Relaxed surfaces of NaWO3 (Im-3)

Miller indices refer to the conventional cell with roughly a = 7.7 Å. A slab's termination, or an adsorbate's site, needn't be the most stable one. Unless it was free, the lattice is the bulk crystal's, which may come from another functional.

A (310) slab (20 Na, 60 O and 20 W atoms), relaxed in r2SCAN with the first 36 atoms held:
100
Lattice="7.7145 0 0 -3.8573 12.1977 0 0 0 26.5578" pbc="T T F"
O 0 12.107 11.427
W 1.929 0 11.628
W 5.786 0 11.628
Na 0 6.099 11.628
Na 3.857 6.099 11.628
O 0 0.091 11.829
O -1.779 8.082 12.289
O 1.779 8.082 12.289
O 2.091 1.782 12.38
O 5.624 1.782 12.38
O 3.857 3.853 12.741
W 1.929 3.659 12.848
W 5.786 3.659 12.848
Na 0 9.758 12.848
Na 3.857 9.758 12.848
O 0 3.466 12.954
O 1.766 5.536 13.316
O 5.948 5.536 13.316
O -1.779 11.434 13.406
O 1.779 11.434 13.406
O 3.857 7.228 13.866
Na 0 1.22 14.067
Na 3.857 1.22 14.067
W -1.929 7.319 14.067
W 1.929 7.319 14.067
O 0 7.409 14.269
O 2.078 3.203 14.729
O 5.636 3.203 14.729
O -2.091 9.101 14.819
O 2.091 9.101 14.819
O 3.857 11.171 15.181
Na 0 4.879 15.287
Na 3.857 4.879 15.287
W -1.929 10.978 15.287
W 1.929 10.978 15.287
O 0 10.785 15.394
O -1.957 12.109 7.115
O 1.957 12.109 7.115
O 1.986 5.949 7.572
O 5.729 5.949 7.572
Na 3.857 7.323 7.872
Na 3.857 10.722 7.883
Na 0 10.964 7.895
Na 0 7.261 7.988
O 0 1.54 8.059
W 1.913 1.358 8.151
W 5.801 1.358 8.151
O 2.051 3.247 8.197
O 5.663 3.247 8.197
O 3.857 1.291 8.265
O -2.112 8.911 8.556
O 2.112 8.911 8.556
W 1.928 4.998 9.049
W 5.786 4.998 9.049
O 0 4.85 9.088
O 3.857 4.972 9.341
O 1.777 0.9 9.908
O 5.937 0.9 9.908
O -1.802 6.653 10.08
O 1.802 6.653 10.08
W -1.94 8.587 10.329
W 1.94 8.587 10.329
O 0 8.719 10.291
Na 0 2.607 10.473
Na 3.857 2.641 10.482
O 3.857 8.395 10.583
O 1.823 4.071 10.945
O 5.891 4.071 10.945
O -2.075 10.445 10.863
O 2.075 10.445 10.863
O 2.055 0.66 15.796
O 5.66 0.66 15.796
O 2.078 6.533 15.841
O 5.637 6.533 15.841
Na 0 8.564 16.248
O 0 2.481 16.308
Na 3.857 8.488 16.254
W 1.926 2.426 16.577
W 5.788 2.426 16.577
O 3.857 2.498 16.692
O -2.033 10.361 17.227
O 2.033 10.361 17.227
O 1.854 4.293 17.42
O 5.861 4.293 17.42
O 0 6.26 17.587
Na 0 12.18 17.621
W -1.922 6.232 17.7
W 1.922 6.232 17.7
Na 3.857 12.183 17.746
O 3.857 6.099 17.853
O 1.73 1.721 18.259
O 5.984 1.721 18.259
Na 3.857 3.729 18.636
W -1.935 9.013 18.574
W 1.935 9.013 18.574
O 0 9.163 18.566
Na 0 3.282 18.721
O 3.857 9.044 18.68
O -1.849 7.252 19.3
O 1.849 7.252 19.3

A (301) slab (20 Na, 60 O and 20 W atoms), relaxed in r2SCAN with the first 36 atoms held:
100
Lattice="7.7145 0 0 3.8573 12.1977 0 0 0 27.1084" pbc="T T F"
O 7.715 2.546 11.353
O 2.078 4.321 11.616
O 5.636 4.321 11.616
O 5.948 10.226 11.723
O 9.481 10.226 11.723
O 3.857 6.3 12.289
Na 0 0 12.38
Na 3.857 0 12.38
W 1.929 6.099 12.38
W 5.786 6.099 12.38
O 7.715 5.898 12.47
O 2.091 1.972 13.037
O 5.624 1.972 13.037
O 5.936 7.877 13.144
O 9.494 7.877 13.144
O 3.857 9.652 13.406
Na 3.857 3.659 13.6
Na 7.715 3.659 13.6
W 5.786 9.758 13.6
W 9.643 9.758 13.6
O 7.715 9.865 13.793
O 5.636 11.639 14.056
O 9.793 11.639 14.056
O 2.091 5.347 14.162
O 5.624 5.347 14.162
O 7.715 1.421 14.729
W 1.929 1.22 14.819
W 5.786 1.22 14.819
Na 3.857 7.319 14.819
Na 7.715 7.319 14.819
O 3.857 1.019 14.91
O 5.624 9.29 15.477
O 9.805 9.29 15.477
O 2.078 2.998 15.583
O 5.636 2.998 15.583
O 7.715 4.773 15.846
O 2.008 6.194 7.193
O 5.707 6.194 7.193
Na 3.857 10.144 7.655
O 7.715 4.405 7.793
O 3.857 4.281 7.908
W 1.923 4.433 7.892
W 5.791 4.433 7.892
O 5.505 11.769 8.236
O 9.924 11.769 8.236
Na 3.857 1.173 8.714
Na 7.715 1.293 8.693
O 7.715 7.265 8.662
W 5.806 7.25 8.778
W 9.623 7.25 8.778
O 3.857 7.261 8.861
O 5.784 9.149 9.059
O 9.645 9.149 9.059
O 1.813 3.071 9.228
O 5.901 3.071 9.228
W 5.777 10.999 9.841
W 9.652 10.999 9.841
O 7.715 11.085 9.806
O 3.857 10.783 10.131
Na 7.715 4.843 10.248
Na 3.857 4.95 10.21
O 5.923 6.89 10.613
O 9.506 6.89 10.613
O 1.84 0.566 10.682
O 5.874 0.566 10.682
O 3.857 2.363 10.967
Na 7.715 8.633 11.141
W 1.942 2.442 11.17
W 5.772 2.442 11.17
Na 3.857 8.601 11.156
Na 3.857 10.87 15.902
Na 7.715 10.88 15.951
W 1.92 4.827 16.111
W 5.794 4.827 16.111
O 3.857 4.963 16.226
O 5.907 6.768 16.388
O 9.522 6.768 16.388
O 1.747 0.338 16.548
O 5.968 0.338 16.548
O 7.715 8.64 17.177
O 3.857 8.422 17.262
W 5.802 8.434 17.337
W 9.627 8.434 17.337
O 1.766 4.499 17.898
O 5.949 4.499 17.898
O 7.715 11.974 18.124
Na 3.857 2.672 18.317
O 5.701 10.201 18.298
O 9.728 10.201 18.298
W 5.789 12.113 18.313
W 9.64 12.113 18.313
Na 3.857 6.107 18.378
Na 7.715 2.71 18.495
Na 7.715 6.139 18.508
O 3.857 12.084 18.533
O 5.756 7.563 18.903
O 9.673 7.563 18.903
O 2.069 1.379 19.308
O 5.646 1.379 19.308
Na 3.857 9.375 19.487
